Relaxed structures from a DFT study of these cases:
- an O vacancy with added H near the interface of amorphous HfO2 on amorphous InGa3Zn2O8
- an O vacancy near the interface of amorphous HfO2 on amorphous InGa3Zn2O8

They can include metastable forms and reference structures, such as a clean host or a free molecule. Learned potentials proposed many of the starting structures, and made any amorphous part.

A periodic cell (Ga30HHf40In10O159Zn20, charge +3), relaxed in r2SCAN:
260
Lattice="11 0 0 0 11 0 0 0 25.96" pbc="T T T"
O 6.279 8.556 0.223
O 0.367 1.336 0.312
H 5.808 2.974 0.406
O 0.569 7.824 0.615
Ga 1.711 9.246 0.588
Zn 3.782 1.866 0.694
O 4.475 10.911 0.719
O 7.898 0.114 0.85
O 4.448 5.829 0.752
O 3.392 8.447 0.945
In 9.754 2.666 1.091
O 9.852 6.11 1.098
O 5.505 2.701 1.344
Zn 6.282 0.874 1.442
O 7.056 5.652 1.535
O 1.702 5.501 1.681
Zn 6.874 7.618 1.849
In 9.589 10.069 1.829
O 0.886 10.256 1.916
Zn 5.484 4.639 2.114
Ga 4.399 9.658 2.148
Ga 0.304 6.7 2.221
Ga 0.925 1.211 2.27
O 2.757 1.845 2.26
O 8.584 8.319 2.351
O 0.469 3.127 2.491
O 8.56 3.594 2.507
Ga 8.707 5.45 2.506
In 3.295 6.741 2.522
O 9.905 1.014 2.569
Zn 2.441 3.722 2.801
O 5.138 7.98 2.904
O 5.625 0.026 3.069
O 1.494 7.784 3.115
O 4.038 4.809 3.379
O 3.209 9.999 3.499
O 10.377 5.765 3.587
Zn 3.724 0.862 3.734
Ga 1.336 9.558 3.769
Ga 0.079 4.124 4.019
O 10.26 9.608 4.035
O 7.896 6.151 4.091
O 1.156 0.668 4.185
Zn 8.087 2.776 4.152
In 8.91 7.995 4.455
Ga 6.643 10.656 4.523
In 10.103 0.645 4.697
O 1.776 4.261 4.689
Ga 5.352 7.866 4.766
O 6.964 8.9 4.811
O 6.538 3.564 4.921
O 3.358 6.864 4.866
O 8.014 0.904 4.983
O 9.998 3.007 5.06
O 3.63 1.972 5.233
Ga 3.38 5.019 5.223
Ga 7.106 5.199 5.463
O 1.529 9.23 5.623
O 5.774 6.391 5.736
O 5.811 0.247 6.039
In 1.911 1.219 6.109
Zn 5.069 2.85 6.106
Ga 2.691 7.977 6.169
O 9.639 7.849 6.407
O 4.5 8.643 6.378
O 10.833 0.281 6.659
O 4.063 4.464 6.84
Zn 10.961 9.209 6.752
Ga 7.408 1.01 6.877
Ga 10.365 3.371 6.865
O 7.917 5.132 7.143
Ga 4.715 10.314 7.17
O 1.01 2.669 7.298
O 10.49 5.12 7.321
Zn 5.633 7.183 7.449
O 3.01 10.961 7.419
O 6.295 2.325 7.545
O 9.05 2.24 7.598
Ga 9.077 6.567 7.602
O 1.993 7.383 7.75
O 8.322 10.665 7.803
Ga 9.916 0.559 8.283
Zn 0.88 5.843 8.334
O 7.383 7.567 8.264
In 7.668 3.602 8.643
O 5.795 10.36 8.633
O 0.358 9.773 8.687
Ga 4.183 4.631 8.785
O 4.526 6.605 8.909
Ga 7.446 9.345 8.897
Ga 2.166 10.284 8.926
Zn 1.731 2.643 9.014
O 3.741 2.834 9.135
Zn 5.431 1.552 9.179
O 10.174 6.885 9.201
Ga 2.837 7.348 9.476
O 6.008 4.59 9.588
O 2.348 5.422 9.612
O 3.461 9.139 9.563
O 1.914 0.754 9.948
Ga 10.705 8.652 10.049
O 9.894 0.985 10.081
O 7.168 2.018 10.053
In 6.317 6.607 10.226
O 8.942 9.293 10.162
O 8.86 4.155 10.399
O 6.428 8.802 10.517
O 1.331 7.817 10.619
Ga 9.547 5.864 10.682
Ga 4.864 9.866 10.664
O 4.823 0.689 10.77
O 1.116 3.107 10.758
Ga 8.279 0.919 11.027
Zn 0.491 0.44 11.168
In 3.287 1.969 11.193
O 8.142 6.834 11.232
Ga 1.841 4.759 11.418
Zn 7.184 3.47 11.479
O 3.556 3.997 11.676
O 10.982 5.315 11.677
Ga 7.958 8.78 11.73
O 5.036 6.686 11.872
O 0.102 9.603 11.887
In 10.234 3.153 11.995
O 7.726 10.663 12.245
O 4.503 9.356 12.379
O 8.3 2.124 12.495
Ga 4.714 5.056 12.527
Ga 1.152 8.046 12.509
O 10.916 1.301 12.817
O 2.141 6.331 12.834
O 2.741 0.905 12.892
O 6.296 4.21 12.929
Zn 5.688 8.057 13.175
O 1.311 3.728 13.29
O 10.602 7.395 13.402
O 7.59 8.235 13.433
Zn 10.364 10.411 13.477
Zn 3.447 10.227 13.603
O 9.738 4.214 13.807
Hf 0.3 5.522 13.858
Hf 7.45 0.827 14.084
Hf 1.506 1.93 14.063
O 2.108 8.627 14.089
O 4.377 5.242 14.395
Zn 8.936 7.381 14.522
O 5.759 2.081 14.67
Hf 3.229 6.921 14.693
O 8.956 10.688 14.77
Hf 5.91 4.079 14.973
O 4.962 7.955 14.98
O 0.6 10.899 15.059
O 6.143 10.644 15.232
O 8.468 2.151 15.36
O 2.994 2.391 15.439
O 1.742 5.636 15.367
O 3.357 10.562 15.513
O 7.497 5.098 15.588
O 10.18 5.947 15.629
O 0.29 2.35 15.686
Hf 9.296 4.042 15.819
Hf 4.626 1.015 16.027
Hf 9.971 0.882 16.116
Hf 1.614 9.505 16.119
O 8.028 7.852 16.186
Hf 6.262 8.881 16.359
O 2.746 7.683 16.584
O 0.06 8.144 16.691
O 5.535 4.083 16.989
Hf 1.895 3.073 17.067
O 0.068 4.175 17.112
Hf 0.782 6.253 17.055
O 5.989 1.241 17.531
O 5.596 7.222 17.536
O 10.258 10.42 17.502
O 8.574 4.305 17.734
Hf 7.021 5.685 17.73
Hf 9.236 8.55 17.715
O 3.577 1.963 17.818
O 7.601 9.786 17.818
O 9.584 1.849 17.918
O 5.057 9.728 17.914
O 2.247 10.108 17.889
O 2.292 4.861 18.008
Hf 3.805 8.104 18.356
O 1.14 1.855 18.485
Hf 5.369 2.923 18.648
O 8.385 6.909 18.682
Hf 10.185 3.666 18.911
O 10.892 5.826 18.938
O 1.779 7.544 18.957
Hf 6.466 10.981 19.111
Hf 2.686 0.593 19.207
Hf 10.113 0.406 19.279
O 6.332 4.766 19.439
O 3.953 6.446 19.568
O 10.25 8.574 19.571
O 6.972 2.137 19.669
O 4.66 0.959 19.917
Hf 1.871 5.643 19.889
O 3.35 9.394 20.077
O 8.37 10.826 20.084
O 0.873 10.84 20.156
O 4.289 3.544 20.288
O 9.021 4.606 20.276
O 0.841 3.941 20.373
Hf 9.583 6.614 20.43
Hf 1.167 8.83 20.409
O 9.993 2.088 20.462
Hf 7.57 3.48 21.041
O 6.157 9.916 21.008
O 2.429 1.67 21.102
Hf 4.781 5.441 21.088
O 0.525 6.935 21.254
O 8.094 7.799 21.262
Hf 0.635 2.336 21.565
Hf 4.344 1.996 21.719
O 2.769 5.76 21.739
Hf 4.429 9.136 21.849
Hf 8.114 9.703 21.793
O 5.372 7.296 21.918
O 6.611 4.984 22.011
O 10.138 9.843 22.052
O 2.32 8.63 22.207
O 6.34 2.137 22.295
O 9.252 5.876 22.45
O 4.121 0.098 22.626
O 8.677 3.104 22.769
O 4.151 3.806 22.793
Hf 7.338 6.693 22.904
Hf 1.648 6.955 23.048
O 0.506 3.538 23.178
O 0.585 1.011 23.321
O 7.533 8.675 23.581
O 8.552 0.191 23.741
Hf 9.756 4.423 23.903
O 0.165 8.314 23.896
Hf 10.656 10.29 23.866
Hf 7.342 2.006 24.006
O 4.494 8.922 24.009
O 5.834 6.121 24.428
O 3.125 6.448 24.401
Hf 4.298 4.58 24.545
O 0.349 5.942 24.484
Hf 3.895 10.768 24.617
O 6.088 0.444 24.672
O 8.499 6.066 24.73
O 3.21 1.675 24.794
Hf 1.256 2.298 24.783
O 5.96 3.435 24.965
O 1.929 10.172 24.989
Hf 7.398 9.978 25.178
O 8.524 3.204 25.307
O 2.574 3.922 25.422
Hf 10.033 7.385 25.351
Hf 4.67 7.463 25.439
O 10.947 3.787 25.645
O 9.48 9.406 25.568
Zn 7.203 4.923 25.689
Ga 1.26 5.106 25.918

A periodic cell (Ga30HHf40In10O159Zn20, charge +1), relaxed in r2SCAN:
260
Lattice="11 0 0 0 11 0 0 0 25.96" pbc="T T T"
O 5.165 3.475 0.147
O 6.267 8.501 0.226
O 0.821 1.234 0.253
O 4.352 0.047 0.673
Ga 0.67 4.527 0.694
Ga 1.815 9.215 0.747
O 4.408 5.948 0.77
O 8.297 10.599 0.788
O 3.528 8.535 0.942
Zn 4.469 1.939 1.03
O 10.226 5.81 1.001
O 0.188 8.251 0.953
In 9.181 2.498 1.165
Zn 7.078 1 1.591
O 7.101 5.558 1.615
O 1.765 5.676 1.743
Zn 6.852 7.579 1.859
In 9.848 9.84 1.942
Zn 5.506 4.367 2.036
O 1.22 10.401 2.034
Ga 4.636 9.769 2.084
Ga 1.093 1.343 2.22
O 2.9 2.014 2.218
O 0.569 3.332 2.23
O 8.729 7.814 2.305
Ga 0.508 6.915 2.356
O 10.175 1.009 2.452
O 5.775 2.299 2.648
Ga 8.792 5.707 2.552
In 3.462 6.727 2.554
O 6.27 10.555 2.663
Zn 2.542 3.795 2.874
O 8.993 3.845 2.884
O 5.202 7.962 2.959
O 1.827 8.061 3.014
O 4.152 4.825 3.416
O 10.491 6.037 3.624
O 3.679 10.352 3.569
Zn 4.173 1.317 3.669
Zn 7.478 2.813 3.677
Ga 10.919 4.179 3.845
Ga 1.863 9.847 3.776
O 9.98 9.699 4.03
O 1.263 0.737 4.192
O 7.976 6.129 4.259
Ga 6.782 10.584 4.397
In 8.95 7.955 4.543
In 10.133 0.788 4.6
O 1.688 4.319 4.602
O 8.02 0.979 4.83
Ga 5.449 7.845 4.796
O 3.321 6.804 4.896
O 7.033 8.866 4.942
O 10.294 2.939 5.062
O 3.642 2.251 5.234
O 6.649 3.544 5.202
Ga 3.315 4.968 5.233
O 1.607 9.271 5.542
Ga 7.167 5.212 5.594
O 5.79 0.321 5.785
O 5.771 6.368 5.798
In 1.948 1.413 6.056
Ga 2.697 7.962 6.144
Zn 5.063 2.991 6.238
O 4.501 8.666 6.33
O 9.736 7.92 6.474
O 10.842 0.354 6.607
Ga 7.405 1.128 6.666
Zn 0.016 9.344 6.677
Ga 10.44 3.444 6.813
O 3.968 4.535 6.918
Ga 4.732 10.399 6.975
O 3.041 0.065 7.337
O 7.941 5.212 7.289
O 10.527 5.191 7.283
O 1.046 2.728 7.372
O 9.072 2.357 7.548
Zn 5.609 7.258 7.46
O 6.296 2.295 7.572
Ga 9.122 6.639 7.636
O 2.003 7.422 7.742
O 8.29 10.797 7.705
Ga 9.88 0.687 8.188
O 7.386 7.657 8.22
Zn 0.925 5.86 8.304
O 5.782 10.414 8.463
O 0.431 9.805 8.648
In 7.667 3.607 8.667
Ga 4.169 4.663 8.832
Ga 7.427 9.448 8.786
O 4.524 6.664 8.934
Ga 2.217 10.364 8.851
Zn 5.49 1.443 9.145
Zn 1.772 2.666 9.066
O 3.779 2.84 9.168
O 10.203 6.916 9.225
Ga 2.835 7.401 9.463
O 3.461 9.192 9.549
O 5.999 4.625 9.595
O 2.364 5.445 9.619
O 1.976 0.776 9.969
O 9.914 1.028 10.025
Ga 10.722 8.707 9.992
O 7.169 2.047 10.078
O 8.932 9.371 10.075
In 6.337 6.65 10.173
O 8.854 4.171 10.444
O 6.405 8.862 10.437
O 1.344 7.837 10.604
Ga 9.557 5.879 10.681
Ga 4.825 9.842 10.705
O 4.882 0.654 10.771
O 1.125 3.138 10.795
Ga 8.304 0.924 10.985
Zn 0.5 0.459 11.121
In 3.382 1.98 11.183
O 8.155 6.887 11.169
Ga 1.856 4.8 11.435
Zn 7.223 3.465 11.546
Ga 7.941 8.828 11.634
O 3.564 4.017 11.683
O 10.978 5.335 11.69
O 0.085 9.613 11.821
O 5.121 6.68 11.875
In 10.268 3.135 11.989
O 7.673 10.688 12.185
O 4.472 9.316 12.406
O 8.372 2.09 12.482
Ga 4.763 5.057 12.511
Ga 1.156 8.053 12.481
O 0.034 1.298 12.83
O 2.12 6.337 12.813
O 2.887 0.954 12.927
O 6.248 4.102 12.997
Zn 5.71 8.05 13.197
O 1.329 3.773 13.33
O 7.6 8.279 13.34
O 10.605 7.434 13.405
Zn 10.392 10.395 13.437
Zn 3.439 10.209 13.646
O 9.729 4.188 13.784
Hf 0.251 5.538 13.856
Hf 1.629 1.993 14.046
Hf 7.439 0.788 14.053
O 2.118 8.612 14.065
O 4.294 5.236 14.354
Zn 8.946 7.528 14.479
O 5.773 2.003 14.692
Hf 3.192 6.922 14.693
O 8.927 10.645 14.696
Hf 5.69 3.985 15.044
O 4.943 7.921 14.98
O 0.512 10.679 15.035
O 8.528 2.116 15.29
O 1.679 5.67 15.348
O 6.13 10.584 15.266
O 3.135 2.494 15.451
O 3.292 10.571 15.546
O 7.29 5.027 15.612
O 10.074 5.941 15.602
O 0.531 2.082 15.744
Hf 9.113 4.085 15.755
Hf 9.984 0.808 16.051
Hf 4.619 0.964 16.066
O 7.975 7.896 16.107
Hf 1.571 9.43 16.169
Hf 6.18 8.828 16.414
O 2.746 7.657 16.613
O 0.024 8.06 16.718
O 10.981 4.066 16.977
Hf 1.879 2.969 17.103
O 5.401 3.923 17.064
Hf 0.692 6.159 17.052
O 10.127 10.324 17.438
O 5.919 1.141 17.598
O 5.518 7.107 17.564
O 8.477 4.204 17.692
Hf 9.149 8.45 17.699
O 9.553 1.756 17.825
Hf 6.87 5.527 17.799
O 3.494 1.832 17.856
O 7.505 9.658 17.91
O 2.106 10.101 17.924
O 2.19 4.788 18.009
O 4.959 9.623 17.96
Hf 3.738 7.986 18.439
O 1.074 1.814 18.555
O 8.275 6.793 18.632
Hf 5.242 2.767 18.793
Hf 10.128 3.567 18.827
O 10.799 5.723 18.889
O 1.706 7.465 18.993
Hf 10.038 0.315 19.209
Hf 6.378 10.882 19.196
Hf 2.629 0.506 19.306
O 6.239 4.596 19.477
O 10.151 8.453 19.535
O 6.908 2.013 19.718
O 3.86 6.334 19.68
Hf 1.769 5.556 19.918
O 4.578 0.906 19.983
O 3.247 9.365 20.105
O 8.337 10.743 20.127
O 8.94 4.508 20.188
O 0.738 10.769 20.213
O 9.88 2.006 20.317
O 0.724 3.849 20.342
Hf 9.474 6.501 20.399
O 4.208 3.433 20.475
Hf 1.033 8.732 20.464
Hf 7.512 3.411 21.018
O 6.098 9.747 20.965
O 2.316 1.602 21.178
Hf 4.644 5.319 21.288
O 0.411 6.797 21.253
O 7.995 7.66 21.255
Hf 0.457 2.217 21.509
O 2.622 5.541 21.787
Hf 8.045 9.571 21.776
Hf 4.326 9.069 21.905
Hf 4.13 2.019 22.031
O 6.551 4.899 22.018
O 5.219 7.191 22.048
O 10.182 9.403 22.032
O 2.247 8.448 22.175
O 6.231 2.11 22.34
O 9.068 5.715 22.378
O 4.214 0.007 22.599
O 8.806 2.838 22.561
Hf 7.214 6.616 22.935
O 4.209 3.909 23.042
O 0.408 3.497 23.067
Hf 1.575 6.738 23.109
O 0.382 0.912 23.297
O 8.497 0.002 23.477
O 7.159 8.637 23.455
Hf 7.455 1.789 23.8
Hf 9.588 4.37 23.798
Hf 10.717 10.019 23.768
O 3.113 1.745 24.126
O 4.306 8.996 24.071
O 0.529 8.197 24.168
O 0.138 5.756 24.318
O 3.085 6.435 24.427
O 5.783 5.981 24.513
Hf 1.204 2.363 24.574
Hf 3.869 10.884 24.649
O 8.458 6.209 24.726
O 6.189 0.442 24.763
O 7.909 3.508 24.803
Hf 3.978 4.565 24.914
O 9.368 9.075 25.013
Hf 7.413 9.82 25.122
O 1.916 10.249 25.142
Hf 10.145 7.189 25.362
Hf 4.649 7.473 25.386
O 10.511 3.392 25.576
O 2.153 3.927 25.554
Zn 7.068 5.011 25.718
H 1.293 0.39 25.914

A periodic cell (Ga30HHf40In10O159Zn20, charge +1), relaxed in r2SCAN:
260
Lattice="11 0 0 0 11 0 0 0 25.96" pbc="T T T"
O 5.135 3.517 0.176
O 6.288 8.538 0.232
O 0.461 1.232 0.296
H 9.144 0.256 0.446
O 4.243 0.109 0.518
Ga 0.611 4.571 0.644
Ga 1.748 9.268 0.718
O 4.363 6.004 0.786
O 8.556 10.587 0.835
Zn 4.324 1.982 0.947
O 3.49 8.639 0.876
O 10.167 5.844 1.046
O 0.197 8.226 0.975
Zn 6.972 1.166 1.311
In 9.272 2.546 1.262
O 7.096 5.605 1.633
O 1.744 5.644 1.748
Zn 6.857 7.627 1.887
Ga 4.595 9.841 1.966
Ga 0.999 1.324 2.135
Zn 5.538 4.324 2.074
O 1.189 10.387 2.068
O 2.8 2.022 2.167
O 0.407 3.335 2.173
In 9.99 9.773 2.154
Ga 0.536 6.903 2.403
O 8.731 7.929 2.371
O 6.304 10.549 2.403
O 10.117 0.972 2.617
O 5.771 2.263 2.603
Ga 8.784 5.736 2.58
In 3.471 6.681 2.638
Zn 2.43 3.835 2.74
O 8.934 3.874 2.965
O 5.176 7.984 2.961
O 1.864 8.065 3.031
O 4.107 4.73 3.347
O 3.693 10.442 3.473
Zn 4.129 1.427 3.642
O 10.483 6.039 3.65
Zn 7.478 2.724 3.739
Ga 10.831 4.139 3.85
Ga 1.907 9.88 3.813
O 1.282 0.735 4.227
O 10.113 9.678 4.226
Ga 6.704 10.668 4.167
O 7.957 6.218 4.255
O 1.604 4.131 4.537
In 8.957 7.997 4.623
In 10.112 0.807 4.73
Ga 5.566 7.905 4.76
O 7.945 0.905 4.897
O 3.147 6.535 4.899
O 7.055 9.009 4.884
O 10.2 2.951 5.133
O 6.57 3.648 5.089
O 3.654 2.487 5.19
Ga 3.272 4.679 5.201
O 5.554 0.322 5.513
Ga 7.182 5.242 5.578
O 1.68 9.234 5.558
O 5.8 6.425 5.761
In 1.967 1.542 6.011
Ga 2.649 7.788 6.074
O 4.441 8.591 6.213
Zn 5.168 3.003 6.258
O 9.72 7.994 6.551
O 10.941 0.445 6.689
Ga 7.108 0.664 6.731
Zn 0.068 9.395 6.666
Ga 10.528 3.53 6.841
Ga 4.596 10.339 6.772
O 4.054 4.532 6.923
O 8.003 5.181 7.246
O 10.606 5.305 7.19
O 3.039 0.145 7.296
O 1.223 2.947 7.316
Zn 5.574 7.25 7.432
O 6.41 2.2 7.498
Ga 9.178 6.616 7.633
O 2.025 7.402 7.743
O 8.439 10.754 7.719
O 9.348 2.521 7.826
O 5.993 10.458 7.983
Ga 9.916 0.779 8.235
O 7.391 7.602 8.204
Zn 0.964 5.848 8.332
In 7.722 3.57 8.646
O 0.484 9.771 8.648
Ga 7.52 9.392 8.736
Ga 4.189 4.659 8.809
Ga 2.243 10.382 8.807
O 4.546 6.67 8.934
Zn 5.464 1.54 9.088
Zn 1.77 2.663 9.055
O 3.809 2.832 9.168
O 10.234 6.883 9.257
Ga 2.867 7.414 9.44
O 3.536 9.213 9.446
O 6.034 4.611 9.521
O 2.4 5.434 9.628
O 1.97 0.779 9.941
Ga 10.768 8.685 9.986
O 9.913 0.979 10.102
O 7.148 2.049 10.084
In 6.37 6.633 10.122
O 8.969 9.32 10.077
O 6.415 8.925 10.328
O 8.855 4.167 10.494
O 4.85 0.599 10.607
O 1.417 7.855 10.607
Ga 9.564 5.872 10.716
Ga 4.811 9.805 10.726
O 1.153 3.126 10.795
Ga 8.277 0.92 10.997
Zn 0.525 0.427 11.133
In 3.4 1.962 11.161
O 8.147 6.886 11.163
Ga 1.885 4.788 11.438
Zn 7.253 3.472 11.564
Ga 7.937 8.831 11.61
O 3.596 4 11.683
O 0.005 5.324 11.698
O 5.171 6.671 11.844
O 0.116 9.589 11.833
In 10.287 3.106 11.988
O 7.626 10.678 12.178
O 4.49 9.292 12.415
O 8.379 2.068 12.499
Ga 4.789 5.056 12.503
Ga 1.183 8.037 12.488
O 0.082 1.286 12.845
O 2.144 6.328 12.82
O 2.945 0.948 12.916
O 6.256 4.085 13.009
Zn 5.738 8.011 13.204
O 1.366 3.765 13.331
O 7.62 8.282 13.323
O 10.625 7.415 13.406
Zn 10.426 10.382 13.444
Zn 3.46 10.192 13.664
O 9.756 4.16 13.79
Hf 0.268 5.518 13.86
Hf 1.681 1.992 14.045
Hf 7.455 0.777 14.063
O 2.14 8.604 14.073
O 4.311 5.241 14.343
Zn 8.968 7.542 14.475
O 5.795 1.99 14.708
Hf 3.203 6.912 14.707
O 8.95 10.638 14.689
O 4.959 7.913 14.976
Hf 5.678 3.97 15.06
O 0.522 10.65 15.051
O 8.551 2.102 15.3
O 6.143 10.572 15.28
O 1.692 5.658 15.357
O 3.179 2.506 15.457
O 7.286 5.008 15.618
O 10.083 5.926 15.602
O 3.298 10.58 15.55
O 0.576 2.06 15.739
Hf 9.114 4.076 15.76
Hf 10.011 0.801 16.053
Hf 4.641 0.954 16.084
O 7.995 7.896 16.102
Hf 1.586 9.415 16.188
Hf 6.193 8.815 16.425
O 2.764 7.65 16.623
O 0.035 8.046 16.729
O 10.985 4.046 16.979
Hf 1.894 2.959 17.11
O 5.404 3.916 17.084
Hf 0.688 6.139 17.054
O 10.138 10.32 17.447
O 5.942 1.146 17.613
O 5.526 7.1 17.571
O 8.485 4.202 17.701
Hf 9.16 8.446 17.711
O 9.576 1.758 17.826
Hf 6.87 5.512 17.81
O 3.508 1.828 17.865
O 7.511 9.643 17.915
O 2.143 10.086 17.933
O 2.189 4.781 18.015
O 4.969 9.62 17.962
Hf 3.742 7.986 18.455
O 1.089 1.798 18.554
O 8.272 6.789 18.641
Hf 5.244 2.754 18.82
Hf 10.137 3.566 18.843
O 10.797 5.717 18.892
O 1.715 7.467 19.013
Hf 10.074 0.329 19.212
Hf 6.388 10.877 19.201
Hf 2.643 0.499 19.323
O 6.244 4.584 19.493
O 10.155 8.435 19.546
O 3.867 6.316 19.685
O 6.909 2.004 19.758
Hf 1.771 5.557 19.924
O 4.584 0.888 19.985
O 3.268 9.351 20.129
O 8.361 10.743 20.111
O 8.936 4.502 20.204
O 0.765 10.747 20.204
O 9.913 2.007 20.331
O 0.732 3.856 20.354
Hf 9.47 6.505 20.408
O 4.234 3.416 20.525
Hf 1.033 8.726 20.494
Hf 7.503 3.419 21.036
O 6.115 9.763 20.974
O 2.319 1.599 21.196
Hf 4.636 5.316 21.305
O 0.412 6.78 21.264
O 8.001 7.676 21.275
Hf 0.467 2.241 21.561
O 2.624 5.531 21.795
Hf 8.085 9.599 21.766
Hf 4.361 9.075 21.912
O 6.547 4.906 22.041
O 5.223 7.195 22.039
O 10.215 9.411 22.029
Hf 4.103 2.031 22.105
O 2.249 8.444 22.203
O 6.209 2.1 22.415
O 9.069 5.742 22.388
O 8.823 2.841 22.56
O 4.221 0.014 22.659
Hf 7.205 6.63 22.939
O 0.392 3.478 23.127
O 4.187 3.908 23.098
Hf 1.562 6.722 23.116
O 0.337 0.902 23.276
O 7.098 8.685 23.442
O 8.45 10.987 23.442
Hf 7.494 1.839 23.826
Hf 9.595 4.381 23.797
Hf 10.756 10.008 23.793
O 3.008 1.718 24.138
O 0.471 8.14 24.135
O 4.296 8.989 24.065
O 0.155 5.739 24.392
O 3.067 6.443 24.446
O 5.775 6.02 24.524
Hf 3.551 10.8 24.617
Hf 1.072 2.243 24.714
O 8.437 6.276 24.73
O 7.875 3.586 24.766
Hf 3.906 4.578 24.955
O 9.361 9.078 24.999
O 1.71 10.158 25.016
Hf 7.447 9.787 25.084
O 6.601 0.635 25.234
Hf 10.128 7.186 25.382
Hf 4.642 7.489 25.401
O 10.422 3.49 25.565
O 2.114 3.861 25.599
Zn 7.058 5.06 25.73
